Relaxed point defects in AlSi29C29N (Cm)

Each is one defect in a periodic cell, named by the atoms that it adds and removes. Nearby atoms may have rearranged, and its site needn't be the most stable one. Unless it was free, the lattice is the bulk crystal's, which may come from another functional.

Al in place of one Si atom (Al7C174N6Si173, charge -1), relaxed in r2SCAN:
360
Lattice="13.3233 -7.6907 0.0046 0.0052 -3.0763 15.14 -13.3233 -10.767 -0.0046" pbc="T T T"
Si -5.325 -15.381 -0.002
Si 5.339 -12.306 0.002
Si 7.997 -10.767 0.005
Si 5.339 -9.229 0.002
Si -7.984 -7.688 -0.003
Si 7.997 -7.691 0.006
Si -5.326 -6.153 -0.002
Si 5.341 -6.152 0.002
Si 5.337 -3.08 0.002
C -0.014 -18.459 1.949
C -2.646 -16.922 1.873
C -5.32 -15.382 1.893
C -0.014 -15.383 1.948
C -7.989 -13.844 1.895
C -2.648 -13.845 1.872
C 2.665 -13.844 1.895
C -10.658 -12.305 1.89
C -5.32 -12.307 1.893
C -0.015 -12.305 1.948
C 5.335 -12.305 1.9
C -7.988 -10.767 1.893
C 2.665 -10.767 1.894
C 8.003 -10.767 1.899
C -10.658 -9.23 1.89
C -5.32 -9.228 1.893
C -0.015 -9.23 1.948
C 5.335 -9.229 1.9
C 10.677 -9.229 1.878
C -7.989 -7.69 1.894
C -2.648 -7.69 1.874
C 2.666 -7.69 1.895
C 8.003 -7.691 1.899
C -5.32 -6.152 1.893
C -0.014 -6.151 1.949
C 5.336 -6.152 1.9
C -2.646 -4.612 1.874
C 2.665 -4.614 1.895
C -0.014 -3.076 1.949
C -2.647 -10.767 1.964
Si -0.873 -16.918 2.544
Si -3.538 -15.376 2.51
Si 1.766 -15.381 2.518
Si -6.211 -13.839 2.518
Si -0.876 -13.84 2.539
Si 4.437 -13.845 2.521
Si -8.883 -12.304 2.516
Si -3.534 -12.294 2.519
Si 1.761 -12.305 2.517
Si 7.109 -12.308 2.523
Si -11.556 -10.767 2.515
Si -6.209 -10.767 2.514
Si 4.435 -10.768 2.52
Si 9.784 -10.768 2.517
Si -8.884 -9.229 2.515
Si -3.534 -9.241 2.519
Si 1.761 -9.23 2.517
Si 7.108 -9.229 2.524
Si -6.212 -7.695 2.517
Si -0.876 -7.695 2.539
Si 4.436 -7.69 2.521
Si 9.784 -7.689 2.517
Si -3.539 -6.157 2.51
Si 1.765 -6.153 2.519
Si 7.11 -6.15 2.524
Si -0.873 -4.616 2.544
Si 4.438 -4.613 2.521
Si 1.767 -3.076 2.52
Si -0.872 -1.538 2.545
Si -0.887 -10.767 2.554
C -0.892 -16.919 4.444
C -3.546 -15.382 4.413
C 1.78 -15.382 4.428
C -6.214 -13.844 4.417
C -0.893 -13.842 4.443
C 4.443 -13.843 4.421
C -8.879 -12.305 4.416
C -3.55 -12.314 4.426
C 1.78 -12.306 4.429
C 7.11 -12.304 4.42
C -11.543 -10.767 4.424
C -6.211 -10.767 4.416
C 4.444 -10.767 4.421
C 9.778 -10.766 4.418
C -8.879 -9.229 4.416
C -3.55 -9.221 4.427
C 1.781 -9.228 4.429
C 7.11 -9.229 4.42
C 12.432 -9.229 4.449
C -6.214 -7.69 4.416
C -0.893 -7.692 4.443
C 4.444 -7.691 4.422
C 9.778 -7.691 4.417
C -3.546 -6.151 4.414
C 1.78 -6.153 4.429
C 7.11 -6.153 4.42
C -0.892 -4.615 4.444
C 4.443 -4.615 4.422
C 1.78 -3.076 4.429
C -0.883 -10.767 4.459
Si 2.666 -16.919 5.048
Si -5.323 -15.38 5.038
Si -7.992 -13.843 5.038
Si 2.665 -13.842 5.047
Si -10.657 -12.304 5.044
Si -5.322 -12.306 5.042
Si 5.33 -12.305 5.043
Si -7.989 -10.767 5.037
Si -2.659 -10.768 5.049
Si 2.664 -10.767 5.047
Si 7.999 -10.767 5.043
Si -5.322 -9.228 5.041
Si 5.33 -9.229 5.043
Si -7.992 -7.69 5.038
Si 2.664 -7.692 5.048
Si 7.999 -7.69 5.043
Si -5.324 -6.154 5.038
Si 5.331 -6.153 5.043
Si 2.665 -4.616 5.049
Si 0.002 -18.456 5.053
Si -2.66 -16.918 5.05
Si 0 -15.378 5.052
Si -2.66 -13.842 5.054
Si 0.001 -12.304 5.057
Si 0.001 -9.231 5.056
Si 10.664 -9.228 5.056
Si -2.661 -7.692 5.054
Si -0.001 -6.156 5.052
Si -2.66 -4.616 5.05
Si 0.002 -3.077 5.054
C 2.667 -16.92 6.95
C -5.325 -15.381 6.938
C 5.332 -15.381 6.942
C -7.991 -13.843 6.936
C 2.667 -13.843 6.95
C -10.657 -12.305 6.946
C -5.327 -12.305 6.942
C 5.332 -12.305 6.942
C -7.991 -10.767 6.936
C 7.998 -10.767 6.943
C -5.328 -9.229 6.941
C 5.333 -9.229 6.942
C 7.998 -7.691 6.942
C -5.326 -6.153 6.939
C 5.332 -6.152 6.941
C 0.002 -18.458 6.955
C -2.664 -16.919 6.95
C 0.002 -15.381 6.955
C -2.663 -13.845 6.954
C 0.004 -12.308 6.96
C -2.664 -10.767 6.955
C 2.666 -10.767 6.95
C 0.004 -9.226 6.959
C 10.66 -9.229 6.956
C -2.663 -7.688 6.955
C 2.667 -7.691 6.951
C 0.002 -6.152 6.957
C -2.664 -4.614 6.952
C 2.666 -4.614 6.951
C 0.002 -3.076 6.957
Si 1.778 -18.457 7.576
Si -0.883 -16.919 7.576
Si -3.551 -15.38 7.574
Si 1.778 -15.381 7.576
Si -6.216 -13.843 7.563
Si -0.885 -13.844 7.581
Si 4.443 -13.844 7.568
Si -8.879 -12.305 7.563
Si -3.552 -12.307 7.573
Si 1.778 -12.306 7.577
Si 7.107 -12.306 7.566
Si -6.216 -10.767 7.564
Si -0.884 -10.767 7.576
Si 4.443 -10.767 7.568
Si 9.771 -10.767 7.574
Si -8.879 -9.229 7.563
Si -3.553 -9.229 7.569
Si 1.777 -9.229 7.578
Si 7.107 -9.228 7.567
Si 12.44 -9.228 7.582
Si -6.217 -7.692 7.563
Si -0.884 -7.691 7.579
Si 4.444 -7.69 7.568
Si 9.771 -7.69 7.574
Si -3.553 -6.153 7.571
Si 1.778 -6.153 7.577
Si 7.108 -6.152 7.566
Si -0.883 -4.615 7.577
Si 4.444 -4.614 7.568
Si 1.778 -3.076 7.577
C 1.775 -18.458 9.476
C -0.886 -16.921 9.479
C -3.552 -15.382 9.47
C 1.776 -15.382 9.474
C -6.216 -13.844 9.458
C -0.885 -13.844 9.485
C 4.446 -13.843 9.464
C -8.879 -12.306 9.459
C -3.552 -12.305 9.471
C 1.778 -12.304 9.475
C 7.108 -12.305 9.465
C -6.217 -10.766 9.46
C -0.885 -10.766 9.481
C 4.446 -10.766 9.464
C 9.771 -10.767 9.473
C -8.878 -9.229 9.459
C -3.552 -9.227 9.469
C 1.776 -9.228 9.478
C 7.109 -9.229 9.465
C 12.437 -9.229 9.488
C -6.215 -7.69 9.462
C -0.885 -7.689 9.486
C 4.445 -7.691 9.464
C 9.771 -7.692 9.471
C -3.553 -6.151 9.47
C 1.775 -6.152 9.477
C 7.107 -6.154 9.463
C -0.886 -4.614 9.485
C 4.445 -4.615 9.464
C 1.775 -3.077 9.477
Si 0.002 -18.456 10.11
Si -2.664 -16.92 10.09
Si 2.67 -16.919 10.095
Si -5.332 -15.381 10.088
Si 0.004 -15.383 10.11
Si 5.331 -15.382 10.094
Si -7.991 -13.843 10.089
Si -2.664 -13.843 10.104
Si 2.67 -13.844 10.096
Si 7.992 -13.843 10.093
Si -10.652 -12.305 10.091
Si -5.332 -12.305 10.088
Si 0.004 -12.304 10.109
Si 5.33 -12.305 10.094
Si -7.992 -10.767 10.089
Si -2.664 -10.766 10.091
Si 2.671 -10.767 10.096
Si 7.992 -10.767 10.093
Si -5.33 -9.23 10.089
Si 0.002 -9.23 10.11
Si 5.331 -9.228 10.094
Si 10.658 -9.228 10.095
Si -2.666 -7.691 10.09
Si 2.67 -7.691 10.096
Si 7.993 -7.689 10.093
Si 0.002 -6.153 10.111
Si 5.331 -6.153 10.094
Si -2.666 -4.614 10.091
Si 2.671 -4.615 10.096
Si 0.003 -3.076 10.111
C -0.003 -18.46 12.033
C -2.666 -16.926 11.982
C 2.674 -16.922 11.977
C -5.334 -15.383 11.977
C 0.002 -15.387 12.022
C 5.335 -15.382 11.99
C -7.99 -13.844 11.984
C -2.666 -13.844 12.001
C 2.673 -13.843 11.979
C 7.994 -13.842 11.99
C -10.651 -12.307 11.974
C -5.334 -12.305 11.978
C 0.003 -12.299 12.022
C 5.335 -12.305 11.989
C -7.991 -10.767 11.983
C -2.667 -10.761 11.984
C 2.676 -10.764 11.978
C 7.994 -10.767 11.99
C -5.329 -9.228 11.986
C -0.003 -9.227 12.034
C 5.336 -9.228 11.989
C 10.655 -9.232 11.995
C -2.669 -7.687 11.991
C 2.672 -7.69 11.979
C 7.994 -7.691 11.99
C -0.004 -6.151 12.036
C 5.332 -6.154 11.988
C -2.668 -4.614 11.991
C 2.672 -4.615 11.979
C -0.004 -3.077 12.035
Si -0.91 -19.995 12.617
Si -3.559 -18.458 12.609
Si 1.806 -18.458 12.632
Si -6.219 -16.918 12.617
Si -0.91 -16.916 12.615
Si 4.447 -16.921 12.624
Si -8.875 -15.381 12.619
Si -3.566 -15.391 12.62
Si 1.806 -15.384 12.631
Si -11.516 -13.843 12.628
Si -6.214 -13.844 12.615
Si -0.892 -13.843 12.625
Si 4.447 -13.844 12.623
Si -8.875 -12.306 12.619
Si -3.566 -12.296 12.62
Si 1.806 -12.302 12.631
Si 7.105 -12.305 12.62
Si -6.218 -10.77 12.616
Si -0.91 -10.77 12.615
Si 4.449 -10.766 12.624
Si 9.762 -10.767 12.613
Si -3.559 -9.228 12.61
Si 1.806 -9.229 12.632
Si 7.107 -9.228 12.62
Si -6.217 -7.692 12.615
Si -0.91 -7.691 12.616
Si 4.447 -7.691 12.624
Si -3.562 -6.152 12.608
Si 1.807 -6.153 12.633
Si -0.909 -4.614 12.617
N -0.989 -19.998 14.441
N -0.989 -16.922 14.436
N -0.892 -13.843 14.4
N -0.99 -10.765 14.436
N -0.989 -7.688 14.441
N -0.989 -4.615 14.442
C -3.533 -18.477 14.503
C 1.843 -18.459 14.486
C -6.212 -16.929 14.511
C 4.471 -16.919 14.516
C -3.577 -15.458 14.475
C -8.851 -15.382 14.512
C 1.853 -15.387 14.484
C 7.126 -15.378 14.515
C -11.481 -13.844 14.482
C -6.194 -13.844 14.509
C 4.474 -13.842 14.516
C -8.851 -12.305 14.512
C 1.855 -12.298 14.484
C 7.128 -12.305 14.515
C -3.577 -12.229 14.475
C -6.21 -10.759 14.511
C 4.476 -10.765 14.517
C 9.789 -10.772 14.508
C -3.534 -9.209 14.504
C 1.841 -9.229 14.486
C 7.127 -9.231 14.515
C 4.467 -7.694 14.517
C 1.844 -6.152 14.487
C -3.534 -6.148 14.504
Al -0.009 -18.45 15.119
Si -2.683 -16.919 15.117
Si 2.684 -16.918 15.129
Si -10.638 -15.381 15.125
Si -5.311 -15.392 15.132
Al -0.004 -15.367 15.111
Si -7.971 -13.843 15.135
Al -2.659 -13.843 15.123
Si 2.681 -13.844 15.127
Si -10.639 -12.305 15.124
Si -5.31 -12.295 15.132
Al -0.004 -12.319 15.11
Si 10.653 -12.305 15.13
Si -2.684 -10.767 15.117
Si 2.685 -10.767 15.129
Al 13.318 -10.765 15.125
Al -0.011 -9.237 15.119
Si 10.652 -9.233 15.13
Si -2.671 -7.686 15.125
Si 2.681 -7.693 15.13
Al -0.005 -6.154 15.12

C in place of one N atom (Al6C175N5Si174, charge -1), relaxed in r2SCAN:
360
Lattice="13.3233 -7.6907 0.0046 0.0052 -3.0763 15.14 -13.3233 -10.767 -0.0046" pbc="T T T"
Si -5.327 -15.381 0
Si -7.982 -13.843 -0.003
Si -5.326 -12.303 -0.001
Si 5.34 -12.304 0.001
Si -7.986 -10.769 -0.003
Si 7.997 -10.769 0.003
Si -5.33 -9.232 -0.003
Si 5.338 -9.229 0.001
Si -7.984 -7.691 -0.004
Si 7.996 -7.692 0.005
Si 5.339 -6.153 0.001
Si -5.329 -6.15 -0.003
C -0.016 -18.457 1.949
C -2.647 -16.92 1.873
C -5.321 -15.382 1.893
C -0.016 -15.383 1.949
C -7.986 -13.843 1.895
C -2.647 -13.842 1.872
C 2.665 -13.846 1.894
C -10.657 -12.303 1.891
C -5.32 -12.305 1.892
C -0.014 -12.309 1.948
C 5.335 -12.305 1.899
C -7.989 -10.768 1.895
C -2.645 -10.764 1.871
C 2.668 -10.77 1.896
C 8.003 -10.767 1.897
C -10.66 -9.229 1.89
C -5.326 -9.23 1.894
C 5.335 -9.229 1.899
C 10.677 -9.23 1.878
C -7.992 -7.692 1.894
C -2.664 -7.691 1.893
C 2.664 -7.691 1.896
C 8.003 -7.691 1.898
C -5.326 -6.152 1.894
C 5.335 -6.153 1.899
C -2.645 -4.617 1.873
C 2.668 -4.611 1.896
C -0.005 -9.241 1.967
C -0.005 -6.141 1.969
C -0.014 -3.073 1.95
Si -0.873 -16.92 2.545
Si -3.54 -15.38 2.51
Si 1.765 -15.382 2.52
Si -6.214 -13.842 2.52
Si -0.872 -13.842 2.544
Si 4.437 -13.843 2.52
Si -8.886 -12.305 2.517
Si -3.538 -12.299 2.509
Si 1.766 -12.305 2.518
Si 7.108 -12.307 2.524
Si -11.558 -10.767 2.516
Si -6.215 -10.766 2.52
Si -0.87 -10.766 2.544
Si 4.437 -10.768 2.521
Si 9.785 -10.773 2.514
Si -8.887 -9.229 2.516
Si -3.542 -9.224 2.513
Si 1.765 -9.231 2.522
Si 7.107 -9.231 2.523
Si -6.216 -7.691 2.517
Si -0.875 -7.691 2.529
Si 4.433 -7.691 2.52
Si 9.783 -7.693 2.516
Si -3.542 -6.158 2.512
Si 1.765 -6.151 2.522
Si 7.107 -6.153 2.524
Si -0.87 -4.617 2.546
Si 4.437 -4.614 2.521
Si 1.766 -3.076 2.519
Si -0.872 -1.54 2.545
C -0.893 -16.92 4.444
C -3.546 -15.381 4.411
C 1.779 -15.382 4.429
C -6.213 -13.843 4.416
C -0.892 -13.844 4.443
C 4.443 -13.843 4.421
C -8.881 -12.306 4.417
C -3.546 -12.305 4.411
C 1.78 -12.305 4.428
C 7.109 -12.305 4.421
C -11.544 -10.767 4.425
C -6.214 -10.768 4.416
C -0.894 -10.769 4.445
C 4.443 -10.767 4.422
C 9.777 -10.767 4.417
C -8.881 -9.229 4.417
C -3.548 -9.231 4.416
C 1.783 -9.229 4.433
C 7.11 -9.229 4.42
C 12.431 -9.229 4.45
C -6.214 -7.691 4.415
C -0.892 -7.691 4.441
C 4.444 -7.691 4.422
C 9.778 -7.691 4.417
C -3.548 -6.151 4.416
C 1.783 -6.153 4.433
C 7.111 -6.152 4.42
C -0.893 -4.612 4.448
C 4.444 -4.614 4.422
C 1.78 -3.077 4.43
Si 2.665 -16.919 5.049
Si -5.324 -15.381 5.038
Si -7.993 -13.844 5.039
Si 2.665 -13.842 5.049
Si -10.659 -12.306 5.045
Si -5.324 -12.305 5.038
Si 5.33 -12.304 5.043
Si -7.993 -10.767 5.039
Si 7.999 -10.768 5.042
Si -5.324 -9.229 5.039
Si 5.33 -9.229 5.043
Si -7.992 -7.691 5.038
Si -2.657 -7.691 5.049
Si 7.999 -7.691 5.043
Si -5.324 -6.153 5.039
Si 5.33 -6.153 5.043
Si 0 -18.458 5.054
Si -2.66 -16.919 5.051
Si 0 -15.381 5.054
Si -2.659 -13.842 5.05
Si 0 -12.303 5.054
Si -2.659 -10.766 5.051
Si 2.665 -10.765 5.05
Si 0 -9.227 5.051
Si 10.664 -9.23 5.055
Si 2.665 -7.691 5.051
Si 0 -6.155 5.051
Si -2.659 -4.616 5.052
Si 2.664 -4.616 5.051
Si 0 -3.078 5.055
C -5.326 -15.381 6.937
C 5.331 -15.382 6.941
C -7.992 -13.843 6.937
C -2.665 -13.844 6.949
C 2.666 -13.843 6.949
C -10.658 -12.305 6.947
C -5.326 -12.305 6.936
C 5.332 -12.305 6.942
C -7.992 -10.767 6.937
C -2.665 -10.768 6.95
C 7.998 -10.767 6.943
C -5.327 -9.229 6.938
C 5.333 -9.229 6.942
C 7.997 -7.691 6.943
C -5.327 -6.152 6.939
C 5.332 -6.152 6.942
C 0.001 -18.458 6.957
C -2.665 -16.92 6.951
C 2.665 -16.919 6.951
C 0.001 -15.382 6.955
C 0.002 -12.306 6.954
C 2.667 -10.767 6.95
C 0.002 -9.229 6.955
C 10.659 -9.229 6.957
C -2.665 -7.69 6.951
C 2.668 -7.691 6.952
C 0.002 -6.152 6.957
C -2.665 -4.613 6.953
C 2.666 -4.614 6.953
C 0.002 -3.075 6.958
Si 1.777 -18.458 7.577
Si -0.884 -16.919 7.577
Si -3.553 -15.38 7.569
Si 1.777 -15.38 7.577
Si -6.217 -13.842 7.562
Si -0.884 -13.842 7.577
Si 4.443 -13.843 7.568
Si -8.88 -12.305 7.564
Si -3.553 -12.305 7.57
Si 1.778 -12.304 7.576
Si 7.106 -12.306 7.567
Si -6.216 -10.767 7.563
Si -0.884 -10.766 7.578
Si 4.443 -10.767 7.569
Si 9.77 -10.768 7.575
Si -8.88 -9.229 7.564
Si -3.553 -9.229 7.57
Si 1.778 -9.229 7.577
Si 7.106 -9.229 7.567
Si 12.439 -9.229 7.583
Si -6.217 -7.691 7.562
Si -0.885 -7.691 7.576
Si 4.443 -7.691 7.569
Si 9.77 -7.691 7.575
Si -3.553 -6.153 7.57
Si 1.777 -6.154 7.578
Si 7.106 -6.152 7.567
Si -0.884 -4.615 7.577
Si 4.443 -4.615 7.569
Si 1.777 -3.077 7.578
C 1.773 -18.458 9.477
C -0.888 -16.921 9.484
C -3.554 -15.382 9.468
C 1.774 -15.382 9.476
C -6.217 -13.844 9.459
C -0.888 -13.847 9.478
C 4.446 -13.844 9.463
C -8.88 -12.305 9.459
C -3.555 -12.308 9.463
C 1.778 -12.306 9.471
C 7.108 -12.304 9.465
C -6.217 -10.767 9.459
C -0.886 -10.767 9.479
C 4.447 -10.767 9.464
C 9.77 -10.766 9.474
C -8.88 -9.229 9.459
C -3.555 -9.227 9.464
C 1.778 -9.228 9.472
C 7.108 -9.229 9.465
C 12.436 -9.229 9.49
C -6.217 -7.69 9.459
C -0.888 -7.687 9.479
C 4.447 -7.69 9.464
C 9.77 -7.691 9.474
C -3.554 -6.151 9.469
C 1.774 -6.152 9.478
C 7.108 -6.153 9.465
C -0.887 -4.613 9.485
C 4.445 -4.615 9.465
C 1.774 -3.076 9.478
Si 0.002 -18.458 10.111
Si -2.667 -16.919 10.091
Si 2.669 -16.919 10.095
Si -5.332 -15.38 10.088
Si 0.001 -15.38 10.11
Si 5.33 -15.382 10.094
Si -7.993 -13.843 10.089
Si -2.666 -13.841 10.091
Si 2.67 -13.842 10.096
Si 7.991 -13.844 10.093
Si -10.654 -12.305 10.091
Si -5.331 -12.305 10.088
Si 0.004 -12.308 10.108
Si 5.33 -12.305 10.094
Si -7.993 -10.767 10.088
Si -2.669 -10.767 10.089
Si 2.669 -10.767 10.096
Si 7.991 -10.767 10.093
Si -5.331 -9.229 10.088
Si 0.004 -9.226 10.108
Si 5.33 -9.229 10.094
Si 10.657 -9.229 10.096
Si -2.666 -7.693 10.092
Si 2.67 -7.692 10.096
Si 7.991 -7.691 10.093
Si 0.001 -6.153 10.111
Si 5.331 -6.152 10.094
Si -2.666 -4.615 10.091
Si 2.67 -4.615 10.096
Si 0.002 -3.077 10.111
C -0.006 -18.458 12.035
C -2.67 -16.919 11.991
C 2.671 -16.922 11.978
C -5.33 -15.381 11.984
C -0.005 -15.382 12.033
C 5.333 -15.382 11.988
C -7.99 -13.843 11.984
C -2.669 -13.841 11.99
C 2.673 -13.845 11.978
C 7.993 -13.844 11.99
C -10.652 -12.305 11.974
C -5.332 -12.306 11.983
C 0.002 -12.312 12.007
C 5.334 -12.305 11.989
C -7.992 -10.768 11.983
C -2.676 -10.767 11.969
C 2.67 -10.767 11.979
C 7.993 -10.767 11.99
C -5.332 -9.229 11.983
C 0.002 -9.222 12.008
C 5.334 -9.229 11.99
C 10.653 -9.229 11.997
C -2.669 -7.694 11.991
C 2.674 -7.689 11.978
C 7.993 -7.691 11.99
C -0.004 -6.152 12.034
C 5.336 -6.151 11.989
C -2.67 -4.615 11.992
C 2.672 -4.613 11.98
C -0.005 -3.076 12.036
Si -0.911 -19.996 12.616
Si -3.563 -18.456 12.607
Si 1.805 -18.458 12.631
Si -6.217 -16.918 12.614
Si -0.91 -16.917 12.616
Si 4.447 -16.92 12.622
Si -8.876 -15.381 12.618
Si -3.56 -15.375 12.607
Si 1.805 -15.38 12.63
Si -11.518 -13.844 12.627
Si -6.218 -13.841 12.615
Si -0.905 -13.833 12.618
Si 4.445 -13.844 12.623
Si -8.877 -12.305 12.618
Si -3.559 -12.295 12.613
Si 1.796 -12.307 12.632
Si 7.104 -12.307 12.618
Si -6.218 -10.767 12.613
Si -0.907 -10.767 12.64
Si 4.442 -10.767 12.623
Si 9.761 -10.769 12.611
Si -3.559 -9.239 12.613
Si 1.797 -9.227 12.633
Si 7.104 -9.229 12.618
Si -6.218 -7.693 12.614
Si -0.905 -7.701 12.619
Si 4.446 -7.69 12.622
Si -3.56 -6.159 12.607
Si 1.805 -6.154 12.631
Si -0.909 -4.617 12.616
N -0.99 -19.996 14.441
N -0.99 -16.925 14.44
N -0.988 -13.868 14.438
N -0.989 -7.667 14.439
N -0.99 -4.61 14.441
C -3.535 -18.458 14.503
C 1.841 -18.459 14.486
C -6.195 -16.919 14.509
C 4.471 -16.92 14.515
C -8.852 -15.382 14.512
C -3.536 -15.381 14.502
C 1.844 -15.385 14.485
C 7.12 -15.379 14.514
C -11.481 -13.843 14.482
C -6.205 -13.848 14.51
C 4.477 -13.846 14.516
C -8.853 -12.306 14.511
C -3.563 -12.312 14.506
C 1.859 -12.319 14.486
C 7.127 -12.305 14.514
C -6.203 -10.767 14.509
C -0.979 -10.767 14.455
C 4.473 -10.767 14.516
C 9.788 -10.767 14.507
C -3.562 -9.223 14.506
C 1.86 -9.215 14.487
C 7.128 -9.229 14.514
C 4.479 -7.687 14.516
C -3.537 -6.153 14.503
C 1.844 -6.15 14.486
Al -0.007 -18.457 15.121
Si -2.67 -16.916 15.124
Si 2.683 -16.919 15.129
Si -10.641 -15.383 15.125
Al -0.007 -15.378 15.118
Si -2.666 -13.832 15.117
Si 2.687 -13.843 15.128
Si -10.641 -12.305 15.125
Al -0.006 -12.292 15.125
Si 10.653 -12.309 15.129
Si -2.653 -10.767 15.126
Si 2.675 -10.767 15.125
Al 13.316 -10.768 15.126
Al -0.006 -9.242 15.126
Si 10.653 -9.229 15.129
Si -2.667 -7.703 15.118
Si 2.687 -7.69 15.128
Al -0.008 -6.157 15.12
